Relaxed structures from a DFT study of interstitial H near the interface of SiO2 on 4H-SiC(1-100)

They can include metastable forms and reference structures, such as a clean host or a free molecule. Learned potentials proposed many of the starting structures, and made any amorphous part.

A periodic cell (C80H5O69Si112, charge +1), relaxed in r2SCAN:
266
Lattice="12.3112 0 0 0 10.0772 0 -0.1149 0.7693 25.09" pbc="T T T"
Si 7.633 5.172 0.187
Si 4.539 5.283 0.172
C 7.769 7.077 0.205
C 1.5 7.189 0.24
C 4.615 7.197 0.155
H 3.046 10.037 0.176
Si 10.76 5.15 0.35
Si 1.49 5.298 0.313
C 10.751 7.042 0.372
Si 6.106 2.699 1.139
Si 3.038 2.789 1.123
C 9.163 4.548 1.132
C 6.085 4.583 1.056
Si 3.066 7.769 1.128
Si 6.172 7.779 1.052
Si -0.006 2.658 1.16
Si 9.195 2.704 1.227
C 0 4.543 1.178
C 3.045 4.683 1.187
Si 9.223 7.766 1.197
Si 12.291 7.767 1.182
C 3.053 9.637 1.201
C 12.244 9.646 1.195
C 6.177 9.662 1.161
C 9.203 9.661 1.181
Si 1.508 0.202 2.041
Si 4.603 0.211 2.022
C 1.538 2.095 2.035
C 4.562 2.109 2.009
Si 7.675 0.197 2.088
Si 10.733 0.193 2.095
C 7.643 2.093 2.072
C 10.753 2.088 2.077
Si 6.12 5.224 2.875
Si 9.19 5.22 2.915
Si 12.292 5.209 2.949
Si 3.055 5.258 2.948
C 3.063 7.146 2.921
C 6.158 7.124 2.856
C 12.295 7.109 2.945
C 9.217 7.116 2.951
Si 1.523 2.714 3.817
Si 4.58 2.717 3.799
Si 7.661 2.713 3.83
Si 10.751 2.711 3.836
C 1.521 4.603 3.846
C 4.596 4.607 3.811
C 7.654 4.601 3.806
C 10.736 4.598 3.822
Si 7.673 7.743 3.809
Si 10.757 7.74 3.834
Si 1.523 7.755 3.822
Si 4.612 7.76 3.781
C 1.509 9.643 3.825
C 4.605 9.648 3.808
C 7.677 9.631 3.85
C 10.745 9.629 3.857
Si -0.022 0.192 4.721
Si 3.057 0.192 4.698
Si 6.133 0.194 4.707
Si 9.212 0.189 4.733
C -0.021 2.089 4.717
C 3.053 2.088 4.706
C 6.122 2.088 4.698
C 9.209 2.087 4.724
Si 1.514 5.234 5.616
Si 4.597 5.234 5.584
Si 7.666 5.234 5.585
Si 10.744 5.233 5.597
C 1.519 7.128 5.612
C 4.605 7.131 5.576
C 7.675 7.125 5.593
C 10.754 7.123 5.614
Si -0.027 2.714 6.487
Si 3.05 2.712 6.473
Si 6.131 2.711 6.462
Si 9.216 2.713 6.494
C 3.06 4.603 6.502
C 6.129 4.599 6.475
C 9.21 4.602 6.492
C 12.275 4.603 6.505
Si 3.066 7.749 6.481
Si -0.023 7.75 6.5
Si 6.14 7.753 6.47
Si 9.214 7.751 6.486
C -0.024 9.638 6.504
C 3.054 9.638 6.485
C 6.139 9.639 6.487
C 9.219 9.639 6.51
C 4.595 2.084 7.337
C 1.504 2.087 7.367
C 7.672 2.088 7.366
C 10.756 2.096 7.407
Si 1.514 10.269 7.377
Si 4.595 10.266 7.356
Si 7.678 10.271 7.372
Si 10.758 10.274 7.396
Si 6.127 5.231 8.237
C 6.149 7.123 8.249
Si 3.059 5.23 8.282
Si 9.215 5.236 8.265
Si 12.272 5.234 8.282
C -0.03 7.126 8.293
C 3.067 7.124 8.276
C 9.216 7.129 8.273
Si 1.495 2.703 9.133
Si 4.596 2.709 9.085
Si 7.669 2.71 9.129
C 7.663 4.599 9.118
Si 4.625 7.739 9.143
Si 7.678 7.757 9.142
C 4.602 9.622 9.132
Si 10.762 2.718 9.192
C 1.496 4.594 9.159
C 4.615 4.599 9.179
C 10.732 4.611 9.223
Si 1.521 7.75 9.157
Si 10.74 7.758 9.175
C 1.508 9.636 9.164
C 7.687 9.642 9.156
C 10.762 9.646 9.185
C 3.059 2.053 9.927
C 6.115 2.075 9.971
C 9.204 2.093 10.046
Si 3.066 10.233 10.016
Si 6.132 10.267 10.001
C -0.008 2.104 10.121
Si -0.014 10.277 10.09
Si 9.224 10.28 10.051
Si 7.64 5.244 10.849
Si 1.493 5.241 10.923
C 1.524 7.131 10.943
C 4.667 7.118 10.937
C 7.681 7.14 10.94
Si 4.635 5.228 10.982
Si 10.752 5.268 11.016
C 10.72 7.156 10.996
Si 3.04 2.703 11.623
Si 6.065 2.663 11.717
Si 9.22 2.678 11.818
C 3.037 4.592 11.759
C 9.133 4.578 11.786
Si 3.113 7.704 11.787
Si -0.018 7.772 11.82
Si 6.169 7.809 11.83
Si 9.184 7.835 11.829
C 3.08 9.574 11.807
C 6.143 9.68 11.778
Si -0.005 2.756 11.935
C 6.207 4.552 11.878
C -0.036 4.653 11.94
C -0.012 9.632 11.893
C 9.228 9.692 11.857
C 4.521 2.093 12.61
C 7.61 2.116 12.642
C 1.617 2.054 12.662
C 10.743 2.09 12.737
Si 1.574 10.226 12.704
Si 4.591 10.278 12.67
Si 7.655 10.322 12.681
Si 10.777 10.29 12.808
O 8.702 4.972 13.228
O 3.291 6.931 13.242
O 12.233 7.106 13.321
H 8.898 5.975 13.447
Si 2.996 5.341 13.466
O 8.955 7.429 13.495
O 6.388 7.479 13.464
Si 7.035 4.43 13.557
Si 0.092 5.509 13.628
H 10.686 2.472 13.767
O 7.353 2.855 13.896
O 2.122 2.53 13.964
Si 3.763 2.775 14.146
H 4.637 9.821 14.075
O 1.569 5.252 14.214
O 1.722 9.724 14.235
O 7.664 9.685 14.189
O 4.021 4.405 14.328
Si 7.635 8.073 14.363
O 10.809 9.801 14.369
O 11.362 5.091 14.792
O 6.647 5.137 14.907
O 4.208 2.081 15.506
O 2.792 7.747 15.747
Si 1.757 9.003 15.681
O 7.662 7.782 15.942
Si 11.187 9.403 15.906
O 0.233 8.512 15.964
O 11.01 3.093 16.447
Si 11.32 4.68 16.369
Si 6.088 5.174 16.441
O 5.068 6.427 16.47
O 9.952 8.657 16.599
O 11.509 0.618 16.796
O 2.267 10.102 16.769
Si 4.177 2.842 16.941
Si 3.974 7.541 16.853
O 5.47 3.788 16.983
O 2.938 3.871 17.077
O 0.432 4.939 17.128
O 10.09 5.449 17.061
O 4.612 9.04 17.111
O 7.403 5.28 17.316
Si 8.514 8.343 17.266
Si 11.69 2.036 17.474
O 0.928 2.433 17.706
Si 1.519 3.939 17.836
Si 3.569 10.155 17.75
O 4.146 1.582 17.959
Si 8.8 5.528 18.041
O 7.773 9.632 17.959
O 3.236 7.108 18.23
O 8.689 7.139 18.366
O 11.027 2.146 18.933
O 8.914 4.355 19.164
O 3.17 9.592 19.215
O 1.802 4.349 19.368
Si 8.023 10.2 19.504
Si 3.328 8.011 19.581
O 9.597 9.781 19.607
O 7.898 1.782 19.784
O 4.82 7.772 20.143
Si 8.569 3.239 20.334
O 11.694 8.147 20.345
Si 11.288 2.154 20.537
O 2.086 7.589 20.493
O 7.016 9.31 20.468
Si 10.676 9.368 20.739
Si 1.208 4.339 20.875
O 0.212 3.072 21.008
O 11.547 10.709 21.035
O 9.914 2.778 21.115
O 0.38 5.729 21.072
Si 0.605 7.336 21.083
Si 6.113 8.062 21.068
O 6.938 6.67 21.233
O 7.79 4.177 21.441
O 2.444 4.148 21.939
O 9.674 8.984 21.939
Si 7.806 5.648 22.164
O 9.244 6.431 22.35
O 5.494 8.339 22.529
O 0.61 7.902 22.583
Si 9.377 7.899 23.067
O 2.94 8.963 23.111
Si 2.751 4.51 23.488
Si 1.409 8.796 23.645
Si 4.478 8.931 23.612
O 7.316 5.472 23.714
O 0.777 10.312 23.687
O 4.971 10.497 23.739
O 4.102 5.422 23.753
O 7.652 0.906 23.859
O 10.502 0.878 23.889
O 1.466 5.425 23.905
O 8 8.249 23.903
H 10.703 5.498 24.031
O 10.653 8.136 24.046
Si 11.991 1.045 24.564
Si 6.176 1.123 24.553
Si 9.077 1.213 24.599
O 2.866 3.265 24.568
O -0.085 2.664 24.77
O 5.965 2.732 24.75
O 9.087 2.835 24.817

A periodic cell (C80H5O69Si112, charge +1), relaxed in r2SCAN:
266
Lattice="12.3112 0 0 0 10.0772 0 -0.1149 0.7693 25.09" pbc="T T T"
Si 7.626 5.172 0.185
Si 4.531 5.283 0.169
C 7.762 7.076 0.202
C 1.492 7.188 0.236
C 4.607 7.197 0.152
H 3.038 10.036 0.173
Si 10.752 5.15 0.346
Si 1.482 5.298 0.309
C 10.744 7.042 0.369
Si 6.164 7.779 1.049
Si 6.099 2.698 1.135
Si 3.03 2.789 1.12
C 9.156 4.548 1.128
C 6.078 4.582 1.052
Si 3.058 7.769 1.125
Si 9.187 2.704 1.224
Si 12.298 2.658 1.156
C 12.303 4.543 1.173
C 3.038 4.682 1.183
Si 9.216 7.765 1.193
Si 12.284 7.767 1.178
C 3.046 9.637 1.197
C 12.237 9.645 1.191
C 6.169 9.662 1.158
C 9.195 9.66 1.177
Si 1.501 0.202 2.037
Si 4.596 0.21 2.018
C 1.531 2.094 2.031
C 4.554 2.108 2.005
Si 7.667 0.197 2.085
Si 10.726 0.193 2.091
C 7.636 2.093 2.068
C 10.745 2.088 2.073
Si 6.112 5.224 2.871
Si 9.183 5.219 2.912
Si 12.285 5.208 2.945
Si 3.048 5.257 2.944
C 3.056 7.145 2.917
C 6.15 7.124 2.852
C 9.209 7.115 2.947
C 12.288 7.109 2.941
Si 1.515 2.714 3.813
Si 4.573 2.717 3.796
Si 7.653 2.713 3.826
Si 10.743 2.711 3.832
C 1.513 4.603 3.842
C 4.588 4.607 3.807
C 7.646 4.601 3.802
C 10.729 4.598 3.817
Si 7.665 7.743 3.805
Si 10.749 7.739 3.83
Si 1.515 7.754 3.818
Si 4.605 7.76 3.777
C 1.502 9.642 3.822
C 4.597 9.648 3.804
C 7.67 9.631 3.846
C 10.737 9.628 3.853
Si 3.049 0.191 4.695
Si 6.125 0.194 4.703
Si 9.204 0.189 4.729
Si 12.281 0.192 4.718
C 3.046 2.087 4.702
C 6.114 2.088 4.694
C 9.201 2.087 4.72
C 12.283 2.089 4.713
Si 1.506 5.233 5.612
Si 4.589 5.234 5.58
Si 7.659 5.233 5.581
Si 10.737 5.232 5.593
C 1.512 7.127 5.607
C 4.597 7.13 5.572
C 7.667 7.125 5.589
C 10.746 7.123 5.609
Si 3.042 2.712 6.47
Si 6.123 2.711 6.458
Si 9.208 2.712 6.49
Si 12.276 2.713 6.483
C 3.052 4.602 6.498
C 6.121 4.598 6.469
C 9.203 4.602 6.486
C 12.267 4.603 6.501
Si -0.03 7.75 6.495
Si 3.058 7.749 6.477
Si 6.132 7.752 6.466
Si 9.206 7.751 6.481
C 3.046 9.638 6.481
C 6.131 9.639 6.483
C 9.212 9.639 6.506
C 12.28 9.637 6.5
C 4.588 2.084 7.333
C 1.496 2.086 7.364
C 7.664 2.087 7.362
C 10.748 2.096 7.403
Si 1.506 10.269 7.373
Si 4.588 10.267 7.353
Si 7.67 10.271 7.367
Si 10.75 10.275 7.391
Si 6.119 5.23 8.232
C 6.14 7.123 8.245
Si 3.052 5.229 8.279
Si 9.207 5.234 8.259
Si 12.263 5.232 8.279
C -0.037 7.125 8.288
C 3.059 7.123 8.273
C 9.208 7.128 8.268
Si 1.487 2.704 9.129
Si 4.589 2.709 9.082
Si 7.661 2.711 9.126
C 7.655 4.6 9.109
Si 4.617 7.739 9.138
Si 7.669 7.757 9.134
C 4.595 9.622 9.129
Si 10.754 2.718 9.188
C 1.488 4.594 9.155
C 4.607 4.599 9.175
C 10.724 4.611 9.218
Si 1.513 7.75 9.154
Si 10.734 7.758 9.164
C 1.5 9.636 9.161
C 7.679 9.642 9.152
C 10.755 9.646 9.181
C 3.051 2.054 9.923
C 6.108 2.076 9.97
C 9.196 2.093 10.044
Si 3.058 10.234 10.013
Si 6.124 10.27 9.996
Si 9.217 10.283 10.044
C -0.016 2.104 10.117
Si -0.021 10.278 10.086
Si 7.637 5.235 10.844
Si 1.484 5.239 10.92
C 1.516 7.131 10.94
C 4.66 7.118 10.932
C 7.672 7.139 10.937
Si 4.634 5.225 10.981
Si 10.732 5.26 11.015
C 10.716 7.155 10.986
Si 3.033 2.704 11.619
Si 6.059 2.673 11.718
Si 9.212 2.691 11.817
C 3.03 4.593 11.755
C 9.12 4.587 11.797
Si 3.106 7.704 11.784
Si -0.024 7.772 11.816
Si 6.158 7.812 11.821
Si 9.18 7.843 11.781
C 3.072 9.574 11.803
C 6.136 9.681 11.776
Si -0.014 2.756 11.931
C 6.202 4.553 11.871
C -0.047 4.653 11.935
C -0.02 9.631 11.889
C 9.22 9.687 11.858
C 4.513 2.095 12.605
C 7.605 2.119 12.641
C 1.609 2.054 12.659
C 10.735 2.089 12.734
Si 1.567 10.226 12.701
Si 4.582 10.283 12.665
Si 7.646 10.329 12.672
Si 10.773 10.292 12.806
O 8.678 5.022 13.194
O 3.285 6.932 13.239
O 12.213 7.105 13.316
Si 7.093 4.449 13.541
Si 2.987 5.341 13.463
H 8.902 6.332 13.502
O 8.948 7.42 13.515
O 6.374 7.486 13.463
Si 0.079 5.508 13.623
H 10.678 2.473 13.763
O 7.35 2.857 13.893
O 2.114 2.531 13.959
Si 3.756 2.778 14.141
H 4.631 9.822 14.069
O 1.559 5.257 14.206
O 1.711 9.718 14.23
O 7.667 9.688 14.185
O 4.008 4.407 14.33
Si 7.575 8.092 14.39
O 10.796 9.794 14.366
O 11.356 5.093 14.794
O 6.648 5.141 14.89
O 4.198 2.076 15.499
O 2.778 7.74 15.745
Si 1.747 8.999 15.678
Si 11.174 9.402 15.905
O 7.629 7.792 15.957
O 0.221 8.514 15.965
O 10.999 3.093 16.446
Si 11.314 4.679 16.368
Si 6.087 5.168 16.418
O 5.06 6.42 16.455
O 9.933 8.65 16.587
O 11.485 0.615 16.799
Si 3.967 7.531 16.845
O 2.262 10.099 16.762
Si 4.177 2.837 16.933
O 5.47 3.783 16.967
O 2.937 3.864 17.08
O 0.429 4.933 17.126
O 10.088 5.451 17.066
O 4.606 9.031 17.098
O 7.398 5.282 17.301
Si 8.504 8.346 17.277
Si 11.68 2.035 17.472
O 0.921 2.426 17.695
Si 3.568 10.149 17.739
Si 1.515 3.93 17.832
O 4.149 1.575 17.949
Si 8.79 5.524 18.036
O 7.764 9.635 17.964
O 3.236 7.1 18.226
O 8.678 7.136 18.368
O 11.023 2.15 18.933
O 8.899 4.352 19.16
O 3.169 9.587 19.205
O 1.792 4.337 19.365
Si 8.015 10.202 19.509
Si 3.324 8.007 19.574
O 9.59 9.781 19.605
O 7.889 1.782 19.787
O 4.815 7.771 20.141
Si 8.56 3.24 20.334
O 11.687 8.148 20.341
Si 11.281 2.155 20.538
O 2.08 7.59 20.485
O 7.01 9.31 20.471
Si 10.67 9.368 20.737
Si 1.201 4.337 20.873
O 0.204 3.072 21.014
O 11.539 10.71 21.034
O 9.905 2.78 21.113
O 0.375 5.729 21.065
Si 0.6 7.336 21.077
Si 6.106 8.061 21.068
O 6.932 6.67 21.231
O 7.782 4.177 21.441
O 2.438 4.148 21.936
O 9.666 8.982 21.936
Si 7.799 5.647 22.163
O 9.237 6.431 22.347
O 5.486 8.336 22.528
O 0.604 7.902 22.578
Si 9.37 7.898 23.064
O 2.932 8.963 23.108
Si 2.744 4.51 23.484
Si 1.402 8.796 23.641
Si 4.47 8.931 23.61
O 7.308 5.472 23.712
O 0.769 10.311 23.683
O 4.963 10.496 23.735
O 4.095 5.422 23.75
O 7.645 0.905 23.855
O 10.494 0.877 23.885
O 1.459 5.425 23.901
O 7.993 8.248 23.9
H 10.695 5.498 24.027
O 10.646 8.136 24.042
Si 6.169 1.122 24.55
Si 11.983 1.045 24.56
Si 9.069 1.212 24.595
O 2.859 3.265 24.564
O 5.958 2.732 24.746
O -0.093 2.664 24.766
O 9.079 2.835 24.813

A periodic cell (C80H5O69Si112, charge +1), relaxed in r2SCAN:
266
Lattice="12.3112 0 0 0 10.0772 0 -0.1149 0.7693 25.09" pbc="T T T"
C 4.609 7.196 0.149
Si 7.627 5.169 0.184
Si 4.533 5.282 0.168
C 7.762 7.074 0.201
C 1.494 7.188 0.234
H 3.039 10.036 0.169
Si 10.754 5.149 0.345
Si 1.484 5.298 0.307
C 10.745 7.041 0.368
Si 6.165 7.778 1.048
Si 6.1 2.697 1.132
Si 3.032 2.788 1.12
C 9.158 4.547 1.126
C 6.079 4.581 1.051
Si 3.06 7.769 1.123
Si 9.189 2.703 1.221
Si 12.3 2.658 1.154
C -0.006 4.543 1.171
C 3.039 4.682 1.181
Si 9.217 7.765 1.192
Si 12.285 7.767 1.176
C 3.047 9.637 1.193
C 12.238 9.645 1.188
C 6.171 9.661 1.155
C 9.197 9.66 1.174
Si 1.502 0.202 2.035
Si 4.597 0.21 2.015
C 1.532 2.094 2.029
C 4.556 2.108 2.003
Si 7.668 0.196 2.082
Si 10.727 0.193 2.089
C 7.637 2.093 2.064
C 10.747 2.088 2.069
Si 6.113 5.224 2.87
Si 9.184 5.22 2.91
Si 12.286 5.209 2.943
Si 3.049 5.258 2.942
C 3.057 7.146 2.915
C 6.151 7.124 2.852
C 9.21 7.116 2.946
C 12.289 7.11 2.94
Si 1.516 2.715 3.811
Si 4.574 2.718 3.792
Si 7.654 2.714 3.822
Si 10.744 2.712 3.829
C 1.514 4.605 3.84
C 4.588 4.609 3.804
C 7.648 4.602 3.799
C 10.731 4.599 3.815
Si 7.667 7.744 3.805
Si 10.75 7.741 3.829
Si 1.516 7.756 3.817
Si 4.606 7.761 3.777
C 1.503 9.643 3.819
C 4.598 9.649 3.801
C 7.671 9.632 3.843
C 10.739 9.629 3.85
Si 3.05 0.193 4.691
Si 6.127 0.196 4.7
Si 9.206 0.19 4.726
Si 12.282 0.193 4.714
C 3.046 2.089 4.698
C 6.115 2.089 4.689
C 9.202 2.088 4.715
C 12.284 2.091 4.709
Si 1.507 5.235 5.61
Si 4.59 5.236 5.577
Si 7.66 5.235 5.579
Si 10.738 5.234 5.591
C 1.513 7.13 5.607
C 4.598 7.133 5.572
C 7.669 7.127 5.589
C 10.748 7.125 5.609
Si 3.044 2.715 6.466
Si 6.125 2.714 6.453
Si 9.207 2.715 6.485
Si 12.276 2.716 6.478
C 3.053 4.606 6.495
C 6.121 4.601 6.464
C 9.205 4.604 6.483
C 12.269 4.606 6.499
Si -0.03 7.753 6.494
Si 3.059 7.752 6.477
Si 6.134 7.755 6.467
Si 9.209 7.753 6.484
C -0.03 9.64 6.497
C 3.047 9.64 6.478
C 6.132 9.642 6.477
C 9.213 9.641 6.503
C 4.589 2.088 7.327
Si 4.591 10.27 7.348
C 1.497 2.09 7.358
C 7.663 2.09 7.354
C 10.749 2.098 7.396
Si 1.507 10.273 7.367
Si 7.67 10.274 7.365
Si 10.75 10.276 7.388
Si 6.123 5.234 8.229
C 6.144 7.127 8.244
Si 3.057 5.232 8.277
Si 9.205 5.237 8.259
Si 12.261 5.235 8.277
C -0.037 7.129 8.292
C 3.06 7.127 8.276
C 9.212 7.131 8.272
Si 1.49 2.708 9.121
Si 4.596 2.715 9.076
Si 7.66 2.718 9.118
C 7.655 4.606 9.101
Si 4.624 7.744 9.139
Si 1.513 7.756 9.146
Si 7.673 7.76 9.148
C 4.598 9.627 9.121
C 7.678 9.644 9.143
Si 10.745 2.723 9.179
C 1.488 4.6 9.154
C 4.609 4.604 9.169
C 10.728 4.616 9.215
Si 10.73 7.76 9.175
C 1.501 9.64 9.158
C 10.755 9.647 9.179
C 3.053 2.059 9.914
C 6.109 2.081 9.964
C 9.193 2.091 10.022
Si 3.065 10.24 10
Si 6.128 10.275 9.993
Si 9.209 10.286 10.04
C -0.017 2.109 10.107
Si -0.024 10.285 10.071
Si 7.644 5.245 10.845
Si 1.494 5.243 10.913
C 4.666 7.124 10.932
C 7.682 7.144 10.938
Si 4.654 5.231 10.977
Si 10.705 5.263 11.014
C 1.514 7.136 10.953
C 10.716 7.158 11.014
Si 3.041 2.711 11.607
Si 6.067 2.688 11.715
C 3.036 4.602 11.749
Si 9.2 2.698 11.79
C 9.118 4.575 11.782
Si 3.122 7.715 11.777
Si -0.03 7.806 11.752
Si 6.176 7.811 11.834
C 3.077 9.582 11.789
C 6.138 9.684 11.766
C 9.214 9.706 11.834
Si -0.018 2.75 11.913
C 6.207 4.561 11.866
C -0.046 4.661 11.927
Si 9.165 7.831 11.878
C -0.02 9.642 11.898
C 1.609 2.069 12.642
C 4.512 2.1 12.596
C 7.601 2.126 12.638
C 10.731 2.105 12.712
Si 1.584 10.247 12.678
Si 4.596 10.287 12.655
Si 7.642 10.338 12.68
Si 10.739 10.316 12.776
O 8.701 4.954 13.155
O 3.274 6.944 13.238
Si 3.011 5.347 13.45
O 12.215 7.101 13.383
Si 7.155 4.459 13.534
O 6.391 7.495 13.463
O 8.987 7.573 13.515
Si 0.089 5.375 13.627
H 10.662 2.486 13.74
O 2.107 2.554 13.942
O 7.31 2.845 13.891
Si 3.759 2.781 14.127
H 4.624 9.827 14.059
O 1.573 5.275 14.204
H -0.014 7.647 14.225
O 1.748 9.735 14.211
O 7.612 9.722 14.194
O 4.008 4.41 14.331
Si 7.658 8.092 14.344
O 10.786 9.842 14.351
O 11.377 5.037 14.807
O 6.661 5.128 14.885
O 4.162 2.067 15.492
Si 1.766 8.998 15.645
O 2.765 7.725 15.733
O 0.196 8.445 15.737
O 7.662 7.802 15.934
Si 11.164 9.416 15.868
O 11.039 3.019 16.441
Si 11.305 4.614 16.384
Si 6.087 5.16 16.395
O 5.05 6.41 16.439
O 9.962 8.675 16.602
O 11.637 0.55 16.794
Si 3.966 7.522 16.833
O 2.204 10.059 16.784
Si 4.166 2.838 16.92
O 5.466 3.771 16.945
O 10.067 5.382 17.045
O 2.938 3.883 17.075
O 0.413 4.904 17.142
O 4.576 9.036 17.077
O 7.365 5.29 17.326
Si 8.508 8.336 17.251
Si 11.74 1.985 17.479
O 0.964 2.413 17.724
Si 3.54 10.141 17.739
Si 1.529 3.93 17.847
O 4.106 1.572 17.934
Si 8.776 5.509 18.026
O 7.775 9.621 17.96
O 3.229 7.099 18.214
O 8.714 7.125 18.341
O 11.048 2.087 18.92
O 8.894 4.338 19.152
O 3.16 9.576 19.206
O 1.807 4.352 19.373
Si 8.021 10.187 19.504
Si 3.323 7.994 19.57
O 9.598 9.773 19.605
O 7.891 1.768 19.785
O 4.816 7.76 20.129
Si 8.562 3.227 20.327
O 11.69 8.134 20.339
Si 11.292 2.132 20.53
O 2.081 7.57 20.481
O 7.014 9.294 20.464
Si 10.673 9.354 20.739
Si 1.204 4.331 20.878
O 0.213 3.059 20.992
O 11.547 10.692 21.043
O 9.917 2.768 21.089
O 0.372 5.718 21.075
Si 0.601 7.325 21.081
Si 6.107 8.048 21.062
O 6.93 6.655 21.228
O 7.793 4.164 21.442
O 2.438 4.138 21.94
O 9.665 8.973 21.934
Si 7.801 5.637 22.161
O 9.237 6.424 22.345
O 5.482 8.327 22.519
O 0.608 7.901 22.576
Si 9.368 7.891 23.065
O 2.934 8.962 23.104
Si 2.747 4.507 23.488
Si 1.405 8.796 23.641
Si 4.472 8.927 23.606
O 4.097 5.419 23.749
O 7.309 5.466 23.711
O 0.771 10.311 23.681
O 4.97 10.491 23.728
O 7.648 0.904 23.852
O 10.496 0.876 23.882
O 1.461 5.424 23.899
O 7.991 8.244 23.897
H 10.697 5.498 24.026
O 10.646 8.133 24.04
Si 6.171 1.12 24.547
Si 11.985 1.044 24.558
Si 9.072 1.212 24.593
O 2.86 3.262 24.565
O 5.958 2.73 24.743
O -0.091 2.663 24.763
O 9.082 2.834 24.809
